Relaxed surfaces of Nd7VO4Se8 (Pbam)

Miller indices refer to the conventional cell with roughly a = 14.3 Å, b = 15.6 Å, c = 4.0 Å. A slab's termination, or an adsorbate's site, needn't be the most stable one. Unless it was free, the lattice is the bulk crystal's, which may come from another functional.

A (010) slab (14 Nd, 8 O, 16 Se and 2 V atoms, net moment 4 μB), relaxed in r2SCAN:
40
Lattice="4.0345 0 0 0 14.4488 0 0 0 30.7793" pbc="T T F"
Se 0 9.359 7.756
Se 0 13.194 8.554
O 2.017 4.952 8.653
Nd 2.017 7.267 8.7
Nd 2.017 11.217 9.053
Nd 0 4.357 9.666
O 0 6.678 9.751
Se 2.017 2.121 10.815
Nd 0 14.398 11.142
Se 2.017 8.939 11.157
V 0 7.232 11.624
Se 2.017 12.36 11.921
Se 2.017 5.541 12.029
O 0 7.86 13.435
Nd 0 10.257 13.409
Nd 2.017 3.113 13.94
Se 0 0.947 13.988
O 2.017 9.688 14.528
Nd 2.017 7.297 14.582
Se 0 4.923 15.103
Se 0 12.147 15.677
Nd 2.017 0.072 16.197
O 2.017 2.463 16.252
Se 0 8.172 16.792
Nd 2.017 10.338 16.839
O 0 0.635 17.345
Nd 0 3.032 17.37
Se 2.017 12.766 18.751
Se 2.017 5.135 18.858
V 0 0.007 19.156
Se 2.017 1.715 19.623
Nd 0 7.174 19.637
Se 2.017 9.346 19.964
O 0 13.902 21.028
Nd 0 11.582 21.113
Nd 2.017 3.993 21.726
Nd 2.017 0.042 22.079
O 2.017 12.177 22.126
Se 0 5.97 22.225
Se 0 2.134 23.023

A (110) slab (14 Nd, 8 O, 16 Se and 2 V atoms, net moment 4 μB), relaxed in r2SCAN with the first 19 atoms held:
40
Lattice="4.0345 0 0 0 21.3569 0 0 0 27.1855" pbc="T T F"
Nd 0 9.775 11.368
Nd 0 20.454 11.368
Nd 2.017 3.135 11.963
Se 0 5.177 12.52
Se 0 17.769 12.469
Se 2.017 11.523 12.617
O 2.017 15.156 12.856
Se 2.017 0.194 13.215
Nd 0 13.976 13.202
Se 0 8.451 13.95
Nd 2.017 16.78 14.614
Nd 2.017 6.23 14.754
O 0 15.575 14.975
Se 2.017 3.195 15.106
Nd 2.017 10.027 15.442
Nd 0 0.569 15.709
Se 2.017 13.154 15.767
O 0 5.768 15.924
Se 0 18.916 15.852
O 0 4.401 7.889
Nd 2.017 3.334 8.244
Nd 0 5.867 9.71
Se 2.017 19.323 9.683
Se 2.017 8.203 9.899
O 2.017 4.695 9.955
Se 0 1.896 10.073
Se 0 14.395 10.215
Nd 2.017 16.337 10.796
O 2.017 7.729 16.504
V 0 14.719 16.583
O 2.017 0.116 16.836
V 0 4.008 16.771
O 0 2.167 17.514
Se 0 10.239 17.485
Nd 0 7.38 17.562
Se 2.017 16.078 17.616
Nd 2.017 19.311 17.893
Se 2.017 4.763 18.398
Nd 2.017 1.615 18.546
Se 0 20.819 19.543

A (100) slab (14 Nd, 8 O, 16 Se and 2 V atoms, net moment 4 μB), relaxed in r2SCAN with the first 26 atoms held:
40
Lattice="4.0345 0 0 0 15.7273 0 0 0 32.6692" pbc="T T F"
O 0 6.033 12.078
Nd 2.017 4.901 12.627
Nd 0 0 12.722
V 0 7.864 12.722
Nd 2.017 10.826 12.818
O 0 9.694 13.366
Se 0 13.005 13.728
Se 2.017 7.375 14.421
Se 2.017 0.442 14.825
Se 0 4.166 14.984
O 2.017 10.819 15.211
Nd 0 9.716 15.754
Nd 2.017 13.156 15.893
Nd 2.017 5.292 16.776
Nd 0 1.853 16.915
O 2.017 2.956 17.458
Se 0 12.029 17.685
Se 2.017 8.305 17.844
Se 2.017 15.239 18.248
Se 0 5.141 18.941
O 0 1.83 19.303
V 0 0 19.947
Nd 2.017 2.962 19.852
Nd 0 7.864 19.947
Nd 2.017 12.765 20.042
O 0 13.897 20.591
Se 0 3.631 7.879
Nd 2.017 2.548 9.606
Nd 0 5.867 9.771
O 2.017 4.958 10.285
Se 2.017 15.446 10.678
Se 2.017 8.435 10.96
Se 0 2.794 11.801
Se 0 10.657 20.869
Se 2.017 0.571 21.709
Se 2.017 7.582 21.991
O 2.017 12.822 22.384
Nd 0 13.731 22.898
Nd 2.017 10.412 23.063
Se 0 11.495 24.791

A (321) slab (56 Nd, 32 O, 64 Se and 8 V atoms, net moment 16 μB), relaxed in r2SCAN with the first 64 atoms held:
160
Lattice="17.6764 0 0 -5.5251 18.0205 0 0 0 28.5677" pbc="T T F"
O 11.938 2.771 12.098
Se 7.154 9.992 12.138
Nd 1.344 12.683 12.071
O 13.86 0.527 12.173
Se -0.857 10.569 12.237
O 13.836 11.855 12.197
Se 2.92 9.921 12.31
V -2.212 12.871 12.483
Nd 6.626 12.871 12.483
Se -3.567 15.172 12.728
Se 10.333 15.821 12.655
O 4.917 7.195 12.792
O -0.584 13.886 12.768
Se 6.098 15.75 12.827
O 6.839 4.95 12.867
Nd 11.908 13.059 12.894
Se 8.954 2.365 13.319
Nd 15.939 0.617 13.436
Nd 11.958 0.863 13.533
Se 14.884 3.384 13.526
O -0.503 16.745 13.516
Nd 12.024 4.592 13.624
Nd 13.816 9.935 13.616
Se 2.362 15.08 13.763
Se 5.178 2.111 13.92
Se 0.944 2.295 13.901
Nd -0.37 4.933 13.922
V 8.468 4.933 13.922
Se -1.684 7.571 13.943
Se 11.758 7.756 13.923
Nd 9.835 9.958 13.879
Nd 1.576 17.929 13.964
Se 9.048 12.807 14.08
Nd 4.912 5.274 14.22
Nd -2.405 17.952 14.227
Se 2.052 6.482 14.317
Nd 4.978 9.004 14.31
O 11.914 11.142 14.327
Nd 0.997 9.249 14.407
Se 7.981 7.501 14.524
Nd -0.497 14.828 14.949
O 10.096 4.916 14.976
Se 5.312 12.137 15.016
O 12.018 2.672 15.051
Se -2.698 12.714 15.116
O 11.994 14 15.076
Se 1.078 12.066 15.188
V -4.054 15.016 15.361
Nd 4.785 15.016 15.361
Se 8.491 17.966 15.534
O -2.425 16.032 15.646
Se 12.267 17.318 15.606
O 4.998 7.095 15.745
O 3.076 9.34 15.67
Se 4.257 17.895 15.705
Nd 10.066 15.204 15.772
Se 7.113 4.51 16.197
Nd 14.097 2.762 16.314
O 3.18 0.87 16.395
Nd 10.116 3.008 16.411
Se 13.042 5.529 16.404
Nd 10.183 6.738 16.502
Nd 11.974 12.08 16.494
Se 0.521 17.225 16.642
Se 5.975 10.574 7.829
O 3.106 12.274 7.949
Se 3.478 15.633 8.066
Nd 5.137 13.282 8.233
Nd 1.412 13.599 8.609
Nd 5.089 5.187 8.711
Se 11.551 3.298 8.849
Nd 9.259 4.921 9.118
Se 9.206 7.864 9.094
Nd 3.149 10.483 9.313
O 13.783 0.45 9.387
Se 4.76 7.73 9.422
Se 0.856 8.529 9.426
O -2.105 9.841 9.432
Nd 8.237 10.613 9.537
Se -1.634 13.098 9.686
Se 12.214 13.788 9.732
O 6.922 5.018 9.765
V -0.494 10.701 9.752
Se 7.744 13.549 9.82
O 1.245 11.714 9.923
Nd 13.75 11.168 10.085
O 8.794 3.039 10.269
Se 16.768 1.056 10.51
Nd 13.836 2.263 10.551
O 1.315 14.632 10.626
Se 13.742 5.783 10.704
Nd 12.496 16.369 10.703
Nd 8.028 16.83 10.683
Se 10.72 0.156 10.768
Se 2.829 0.046 10.904
V 10.448 2.517 10.933
Nd -1.99 7.936 10.866
Se 4.161 12.908 10.94
Se 6.877 0.027 11.011
Se 3.931 4.168 10.985
Nd 11.761 7.805 11.024
Nd 3.372 15.87 10.959
Se 0.294 5.282 11.084
Se 10.838 10.666 11.082
Nd 1.392 2.542 11.15
Nd 6.865 3.06 11.434
O 13.719 9.092 11.41
Nd -0.595 15.83 11.43
Nd 2.724 7.052 11.473
Nd 6.896 6.932 11.552
Se 9.813 5.666 11.814
Se -0.931 4.397 16.747
Nd 7.93 12.14 16.743
Nd 5.215 2.115 16.8
V 6.715 7.055 16.774
Se 9.922 9.854 16.76
Se 14.272 9.815 16.912
Se 7.234 15.004 16.894
Nd 1.176 1.915 17.017
Se 3.193 4.176 17.021
Nd 15.45 6.98 17.018
Nd 3.189 7.258 17.039
Nd 3.205 11.213 17.069
O 10.002 13.247 17.139
Se 6.22 9.615 17.286
Se 0.366 8.301 17.372
Nd -0.808 11.731 17.551
Nd -2.356 16.785 17.742
O 10.148 4.854 17.903
O 8.404 7.199 17.964
Se 3.657 14.27 17.983
Se 13.093 14.77 18.049
O 10.202 16.088 17.971
Se -0.678 14.39 18.122
V 11.883 17.149 18.087
Nd 3.121 17.316 18.253
O 1.356 0.042 18.411
O 1.359 11.271 18.393
Se 16.098 1.256 18.451
Se 7.772 2.091 18.637
Se 12.287 2.291 18.553
Nd 8.305 17.358 18.578
Se 5.324 6.455 19.038
O 3.485 9.271 19
Nd 8.208 5.189 19.055
Nd 12.102 5.047 19.179
Nd 10.049 14.078 19.237
V 5.255 8.832 19.349
Nd 8.704 9.103 19.363
Se 7.772 12.092 19.643
Nd 6.259 14.6 19.601
Se 14.348 6.84 19.716
Nd 1.216 9.646 19.711
Nd 13.776 9.642 19.684
Se 11.449 11.251 19.704
O 8.313 15.457 19.883
Se 5.409 17.268 19.934
Se -1.38 10.71 20.338
O 6.532 9.148 20.39
Se 10.141 6.77 20.633

A (120) slab (28 Nd, 16 O, 32 Se and 4 V atoms, net moment 8.1 μB), relaxed in r2SCAN with the first 44 atoms held:
80
Lattice="4.0345 0 0 0 32.9002 0 0 0 31.3086" pbc="T T F"
Nd 0 25.593 11.973
O 2.017 7.118 12.127
Nd 0 17.259 12.172
Se 2.017 14.749 12.412
Nd 2.017 20.369 12.601
Se 2.017 30.4 13.036
Se 0 22.791 13.082
O 0 27.701 13.095
O 2.017 25.543 13.202
Se 0 4.771 13.338
O 0 19.346 13.333
Se 2.017 0.951 13.856
Se 0 8.713 14.373
Nd 2.017 27.642 14.352
Nd 2.017 6.6 14.506
Se 0 12.273 14.667
Se 2.017 17.311 14.865
Nd 2.017 23.827 14.928
Nd 0 2.586 15.249
V 0 19.037 15.249
Nd 2.017 14.247 15.569
Se 2.017 20.762 15.632
Se 0 25.8 15.83
Nd 2.017 31.473 15.992
Nd 2.017 10.432 16.146
Se 0 29.36 16.125
Se 2.017 4.222 16.642
Se 0 0.402 17.159
O 0 18.727 17.164
O 2.017 12.531 17.296
O 0 10.373 17.402
Se 0 15.282 17.415
Se 2.017 7.673 17.461
Nd 2.017 17.704 17.896
Se 2.017 23.324 18.085
Nd 0 20.814 18.325
O 2.017 30.955 18.37
Nd 0 12.481 18.524
V 0 8.932 18.702
Nd 0 25.382 18.702
Nd 0 5.383 18.88
O 2.017 19.809 19.034
Nd 0 29.95 19.079
Se 2.017 27.44 19.319
Se 0 32.487 7.669
Se 2.017 4.48 7.986
V 0 6.149 8.525
Se 2.017 7.771 8.639
Nd 2.017 1.503 8.779
Se 0 16.66 9.237
Nd 2.017 18.651 9.343
Nd 2.017 30.771 9.302
Se 0 20.682 10.158
O 0 5.934 10.332
Se 2.017 27.723 10.438
O 0 30.567 10.416
O 2.017 32.697 10.494
Se 0 2.496 10.637
Nd 2.017 4.972 11.019
Se 2.017 10.664 11.276
Nd 0 8.174 11.359
O 2.017 18.256 11.561
V 0 29.052 11.698
Nd 0 32.619 11.727
Nd 0 12.651 11.868
Nd 2.017 0.007 19.575
O 0 7.402 20.024
Se 2.017 10.104 20.017
O 2.017 5.315 20.11
Se 0 17.532 20.128
O 0 31.89 20.227
Se 0 2.414 20.526
Se 2.017 13.712 20.655
Nd 2.017 7.476 21.15
Se 0 21.433 21.261
Nd 2.017 19.403 21.353
Nd 2.017 3.979 21.885
Nd 0 15.453 21.974
Se 0 5.826 22.953
Se 2.017 17.005 23.314

A (021) slab (42 Nd, 24 O, 48 Se and 6 V atoms, net moment 12 μB), relaxed in r2SCAN:
120
Lattice="14.4488 0 0 0 17.6764 0 0 0 26.6922" pbc="T T F"
Se 4.681 1.419 7.741
Se 2.543 10.258 7.741
Se 4.882 5.667 7.879
Se 2.343 14.505 7.879
Se 8.303 2.635 8.303
Se 1.446 6.451 8.254
Se 13.37 11.473 8.303
Se 5.779 15.29 8.254
Nd 3.08 3.437 9.018
Nd 4.144 12.275 9.018
O 0.726 3.429 9.12
Nd 3.873 8.204 9.085
O 6.499 12.267 9.12
Nd 3.352 17.043 9.085
Nd 14.389 8.735 9.373
Nd 7.284 17.573 9.373
Nd 6.945 4.818 9.528
O 12.102 8.66 9.524
Nd 0.28 13.657 9.528
O 9.572 17.498 9.524
V 0.245 5.095 9.884
V 6.98 13.933 9.884
O 2.479 1.513 10.299
Nd 10.176 1.93 10.285
O 4.745 10.351 10.299
Nd 11.497 10.768 10.285
Nd 0.181 1.592 10.373
Nd 7.043 10.43 10.373
O 13.838 6.721 10.681
O 7.836 15.559 10.681
Nd 11.522 6.845 10.757
Nd 10.151 15.684 10.757
Se 6.294 7.474 10.851
Se 0.931 16.313 10.851
Se 12.685 3.762 11.221
Se 8.988 12.601 11.221
Se 5.075 3.722 11.393
Se 2.15 12.56 11.393
Se 2.259 8.408 11.49
Se 4.965 17.246 11.49
Se 12.142 0.069 11.596
Se 9.23 4.68 11.612
Se 9.531 8.907 11.596
Se 12.443 13.519 11.612
Se 1.723 4.651 11.924
Se 5.501 13.489 11.924
Se 8.182 0.909 12.148
Se 13.491 9.747 12.148
Nd 3.074 1.636 12.549
Nd 4.151 10.474 12.549
O 0.684 1.658 12.581
O 6.54 10.496 12.581
Nd 4.105 6.478 12.677
Nd 3.12 15.316 12.677
O 12.002 6.943 12.976
Nd 14.429 6.945 12.975
Nd 7.245 15.784 12.975
O 9.672 15.781 12.976
V 0 3.313 13.346
Nd 7.224 3.313 13.346
Nd 0 12.151 13.346
V 7.224 12.151 13.346
O 4.777 8.522 13.716
Nd 7.204 8.519 13.717
Nd 0.02 17.357 13.717
O 2.447 17.36 13.716
Nd 10.344 0.148 14.015
Nd 11.329 8.987 14.015
Nd 11.375 4.99 14.144
O 13.765 4.968 14.111
O 7.908 13.806 14.111
Nd 10.298 13.829 14.144
Se 6.267 5.717 14.544
Se 0.958 14.555 14.544
Se 12.726 1.975 14.768
Se 8.948 10.813 14.768
Se 5.219 1.946 15.08
Se 2.307 6.557 15.096
Se 2.005 10.784 15.08
Se 4.917 15.396 15.096
Se 9.483 7.057 15.202
Se 12.19 15.895 15.202
Se 9.374 2.904 15.299
Se 12.299 11.742 15.299
Se 1.764 2.864 15.472
Se 5.461 11.702 15.472
Se 13.518 7.99 15.841
Se 8.155 16.828 15.841
Nd 4.297 8.619 15.935
Nd 2.927 17.457 15.935
O 6.613 8.743 16.011
O 0.611 17.582 16.011
Nd 14.267 5.034 16.319
Nd 7.406 13.872 16.319
Nd 4.273 4.696 16.408
O 11.97 5.113 16.393
Nd 2.952 13.535 16.408
O 9.704 13.951 16.393
V 14.204 1.532 16.808
V 7.469 10.37 16.808
Nd 7.504 1.808 17.165
O 4.877 6.804 17.168
Nd 14.169 10.646 17.165
O 2.347 15.643 17.168
Nd 7.165 6.73 17.319
Nd 0.059 15.568 17.319
O 13.723 3.197 17.572
Nd 11.097 7.26 17.608
O 7.95 12.035 17.572
Nd 10.576 16.098 17.608
Nd 11.369 3.189 17.674
Nd 10.304 12.028 17.674
Se 13.003 0.175 18.438
Se 6.146 3.991 18.389
Se 8.67 9.013 18.438
Se 1.079 12.829 18.389
Se 9.567 0.959 18.813
Se 12.106 9.797 18.813
Se 9.768 5.207 18.951
Se 11.906 14.045 18.951

A (110) slab (14 Nd, 8 O, 16 Se and 2 V atoms, net moment 4.1 μB), relaxed in r2SCAN with the first 15 atoms held:
40
Lattice="4.0345 0 0 0 21.3569 0 0 0 25.425" pbc="T T F"
Se 0 0.634 11.334
O 0 13.783 11.262
Se 2.017 6.397 11.419
Nd 0 18.981 11.477
Nd 2.017 9.524 11.744
Se 2.017 16.356 12.079
O 0 3.975 12.21
Nd 2.017 13.32 12.432
Nd 2.017 2.771 12.572
Se 0 11.1 13.236
Nd 0 5.574 13.984
Se 2.017 19.357 13.971
O 2.017 4.395 14.33
Se 2.017 8.028 14.569
Se 0 14.373 14.665
Se 0 20.047 7.599
Nd 2.017 17.896 8.621
Nd 2.017 6.875 8.743
O 0 5.888 8.809
Se 2.017 14.679 8.763
Nd 2.017 0.165 9.301
Se 0 9.23 9.405
Se 2.017 3.334 9.497
Nd 0 12.313 9.591
O 0 17.35 9.621
O 2.017 19.401 10.314
V 0 4.673 10.385
V 0 15.606 10.507
O 2.017 11.713 10.626
Se 0 1.763 14.612
Nd 2.017 16.557 15.58
Nd 0 9.754 15.811
Nd 0 20.497 16.027
Nd 2.017 3.214 16.364
Se 0 5.196 16.925
Se 2.017 11.348 17.134
Se 0 17.738 17.155
O 2.017 14.834 17.287
Nd 0 13.857 17.393
Se 2.017 0.454 17.579

A (231) slab (56 Nd, 32 O, 64 Se and 8 V atoms, net moment 16 μB), relaxed in r2SCAN with the first 85 atoms held:
160
Lattice="16.5493 0 0 5.9014 18.9477 0 0 0 30.5001" pbc="T T F"
V 6.307 11.09 12.092
Nd 14.582 11.09 12.092
Nd 17.138 4.612 12.243
Nd 7.374 14.505 12.32
Se 9.153 17.048 12.442
O 9.459 4.746 12.733
Nd 18.243 8.412 12.755
O 17.112 17.887 12.793
Se 11.763 11.046 12.949
Se 13.115 1.559 13.052
Se 11.737 7.139 13.09
Se 3.841 10.975 13.138
Se 5.192 1.411 13.189
Se 20.882 14.774 13.239
Nd 18.334 13.344 13.347
O 9.464 13.848 13.285
Nd 8.001 2.996 13.36
O 6.87 12.434 13.373
Nd 15.649 16.114 13.402
Se 12.607 15.163 13.499
Nd 2.373 0.634 13.554
V 10.648 0.634 13.554
Se 14.59 5.052 13.608
Nd 11.548 4.1 13.705
O 3.778 7.781 13.734
Nd 19.196 17.219 13.747
O 17.733 6.366 13.822
Nd 8.863 6.871 13.76
Se 6.315 5.441 13.869
Se 22.005 18.804 13.918
Se 6.807 9.24 13.969
Se 15.46 13.076 14.017
Se 14.082 18.656 14.055
Se 15.434 9.169 14.158
O 10.086 2.328 14.314
Nd 8.954 11.803 14.352
O 17.738 15.469 14.374
Se 1.495 3.167 14.665
Nd 3.274 5.71 14.787
Nd 10.059 15.602 14.864
V 4.34 9.125 15.015
Nd 12.615 9.125 15.015
Nd 15.171 2.648 15.166
Nd 5.407 12.54 15.244
Se 7.185 15.084 15.366
O 7.492 2.781 15.657
Nd 16.276 6.447 15.679
O 15.144 15.922 15.717
Se 9.796 9.081 15.873
Se 9.77 5.175 16.014
Se 17.049 18.542 15.975
Se 18.423 9.01 16.062
Se 9.127 18.394 16.113
O 7.496 11.884 16.209
Se 18.915 12.81 16.162
Nd 6.034 1.031 16.284
O 4.903 10.469 16.297
Nd 16.367 11.38 16.271
Nd 13.682 14.15 16.326
Se 10.64 13.198 16.423
Se 12.623 3.088 16.531
Nd 6.307 17.617 16.477
V 14.582 17.617 16.477
Nd 9.581 2.136 16.629
O 15.766 4.402 16.746
Nd 6.896 4.906 16.684
O 1.811 5.817 16.658
Nd 17.229 15.255 16.671
Se 4.348 3.476 16.792
Se 20.038 16.84 16.842
Se 4.84 7.276 16.893
Se 13.493 11.111 16.941
Se 12.115 16.691 16.979
Se 13.467 7.205 17.082
O 8.118 0.363 17.237
Nd 6.987 9.839 17.276
O 15.771 13.505 17.298
Se 16.077 1.202 17.588
Nd 1.307 3.745 17.71
Nd 8.092 13.638 17.788
V 2.373 7.161 17.939
Nd 10.648 7.161 17.939
Nd 13.204 0.683 18.09
Nd 3.44 10.576 18.168
Se 5.218 13.119 18.29
Se 3.403 9.092 7.62
Se 19.331 13.311 8.473
Nd 2.469 7.15 9.331
Nd 16.659 13.041 9.337
Se 10.855 18.941 9.363
Nd 9.26 16.374 9.63
O 11.448 6.572 9.934
Nd 3.774 10.66 9.922
Se 6.232 16.881 9.943
O 13.299 0.848 9.972
Se 13.767 9.033 10.141
Se 13.91 13.149 10.13
Se 14.983 3.485 10.202
Se 5.885 12.849 10.321
Se 7.186 3.586 10.411
Nd 20.486 15.202 10.405
O 11.325 15.902 10.472
Nd 4.612 2.518 10.644
Nd 9.851 4.968 10.552
Se 16.551 6.993 10.64
O 8.967 14.401 10.559
Nd 17.788 18.212 10.614
Nd 11.071 8.604 10.676
V 12.788 2.53 10.781
Nd 13.511 6.051 10.846
O 3.18 8.484 10.941
Nd 15.359 0.312 10.973
Se 8.33 7.54 10.96
O 5.741 9.791 10.957
Se 17.337 15.226 10.981
Se 10.149 1.542 11.132
Se 1.59 1.877 11.089
Se 17.447 11.152 11.24
O 11.995 4.21 11.336
Se 3.505 5.224 11.312
Nd 11.014 13.867 11.447
O 19.776 17.437 11.444
Nd 11.91 17.642 11.715
Nd 5.285 7.732 11.893
Nd 14.396 4.536 18.516
O 5.401 0.724 18.553
Se 7.787 7.074 18.695
O 13.246 14.007 18.72
Se 15.108 16.708 18.887
Se 7.07 16.365 18.973
Se 16.451 7.031 19.138
O 3.09 8.497 19.085
O 5.533 9.909 19.088
Se 16.986 10.809 19.06
Nd 9.854 17.821 19.057
Se 7.728 3.056 19.184
Nd 11.811 12.124 19.203
V 12.463 15.702 19.249
Nd 14.334 9.497 19.297
Nd 7.466 0.035 19.41
O 13.888 2.506 19.428
Se 8.713 11.254 19.422
Nd 20.604 15.779 19.377
Nd 4.738 2.743 19.47
O 16.45 3.836 19.466
Nd 15.404 13.243 19.486
Se 18.095 14.617 19.623
Se 10.271 14.735 19.826
Se 3.03 5.288 19.892
Se 11.592 9.02 19.908
Se 2.386 1.269 20.03
Nd 5.034 7.825 20.016
O 13.852 11.575 20.063
O 11.952 17.383 20.053
Se 20.02 18.332 20.547
Nd 15.719 1.884 20.575
V 17.111 5.127 20.648
Nd 6.228 11.328 20.64
Se 5.378 9.351 22.345
Se 15.972 4.213 22.476

A (230) slab (42 Nd, 24 O, 48 Se and 6 V atoms, net moment 12.3 μB), relaxed in r2SCAN with the first 77 atoms held:
120
Lattice="4.0345 0 0 0 53.5566 0 0 0 32.0816" pbc="T T F"
Nd 2.017 5.305 12.046
O 0 37.919 12.003
Se 0 7.417 12.187
Nd 0 1.229 12.265
V 0 28.007 12.265
Se 0 48.597 12.343
O 0 18.095 12.527
Nd 0 31.549 12.546
Nd 2.017 50.709 12.484
Nd 2.017 36.81 12.597
Se 0 21.544 12.722
Se 0 10.909 12.937
O 2.017 24.257 13.196
O 0 26.411 13.368
Nd 0 39.838 13.424
Se 2.017 42.359 13.509
Se 2.017 29.095 13.658
Se 2.017 15.88 13.784
Se 2.017 2.671 13.857
Se 0 52.373 13.878
O 2.017 38.751 13.997
Nd 2.017 12.75 14.087
Nd 2.017 8.893 14.166
V 0 17.541 14.386
Nd 0 44.32 14.386
Nd 2.017 26.19 14.607
Nd 2.017 22.333 14.686
O 2.017 49.889 14.776
Se 2.017 32.412 14.916
Se 0 36.267 14.895
Se 2.017 19.203 14.989
Se 2.017 5.988 15.115
Se 2.017 46.281 15.264
Nd 0 48.801 15.349
O 0 8.672 15.405
O 2.017 10.826 15.577
Se 0 24.173 15.836
Se 0 13.539 16.051
Nd 0 3.534 16.227
O 0 16.988 16.246
Nd 2.017 51.83 16.176
Nd 2.017 37.93 16.289
Se 0 40.042 16.43
V 0 7.076 16.508
Nd 0 33.854 16.508
Se 0 27.666 16.586
Nd 2.017 29.778 16.727
Nd 0 10.618 16.789
Nd 2.017 15.879 16.84
O 0 50.721 16.77
Se 0 0.613 16.965
Se 0 43.535 17.18
O 2.017 3.326 17.439
O 0 5.48 17.611
Nd 0 18.907 17.667
Se 2.017 21.428 17.752
Se 2.017 8.164 17.901
Se 2.017 48.505 18.027
Se 0 31.441 18.121
Se 2.017 35.296 18.1
O 2.017 17.82 18.24
Nd 2.017 45.375 18.33
Nd 2.017 41.518 18.409
Nd 0 23.389 18.629
V 0 50.167 18.629
Nd 2.017 5.259 18.85
Nd 2.017 1.402 18.929
O 2.017 28.958 19.019
Se 0 15.336 19.138
Se 2.017 11.481 19.159
Se 2.017 51.829 19.232
Se 2.017 38.613 19.358
Se 2.017 25.35 19.507
Nd 0 27.87 19.592
O 0 41.297 19.648
O 2.017 43.451 19.82
Se 0 3.242 20.079
O 0 5.765 7.801
Se 0 15.664 8.233
Nd 2.017 4.787 8.358
Nd 2.017 17.66 8.497
Se 0 31.865 8.582
Se 2.017 9.898 9.064
Nd 0 7.559 9.301
Se 0 19.628 9.449
Se 2.017 36.695 9.517
O 2.017 6.457 9.767
Nd 2.017 33.65 9.88
Nd 2.017 29.932 9.997
Nd 0 11.721 10.217
V 0 38.326 10.229
Se 0 3.721 10.43
Se 2.017 39.88 10.471
O 2.017 17.125 10.671
Se 2.017 26.828 10.781
Se 2.017 53.343 10.815
Se 2.017 13.596 11.047
O 0 29.637 11.084
Nd 0 16.08 11.229
O 2.017 31.749 11.378
Nd 2.017 19.196 11.844
Se 0 34.429 11.859
Nd 0 24.57 12.065
Nd 0 36.335 20.297
Se 0 46.063 20.301
Nd 2.017 17.09 20.501
Nd 2.017 30.738 20.476
Nd 0 13.035 20.687
Se 0 19.118 20.657
V 0 39.827 20.879
Nd 0 43.3 20.89
O 0 29.635 20.983
Se 0 32.996 21.644
O 2.017 36.021 21.572
O 0 38.079 21.877
Se 2.017 14.452 22.192
Se 2.017 40.885 22.306
Nd 2.017 37.971 22.956
Nd 2.017 34.431 23.118
Se 0 36.09 24.493
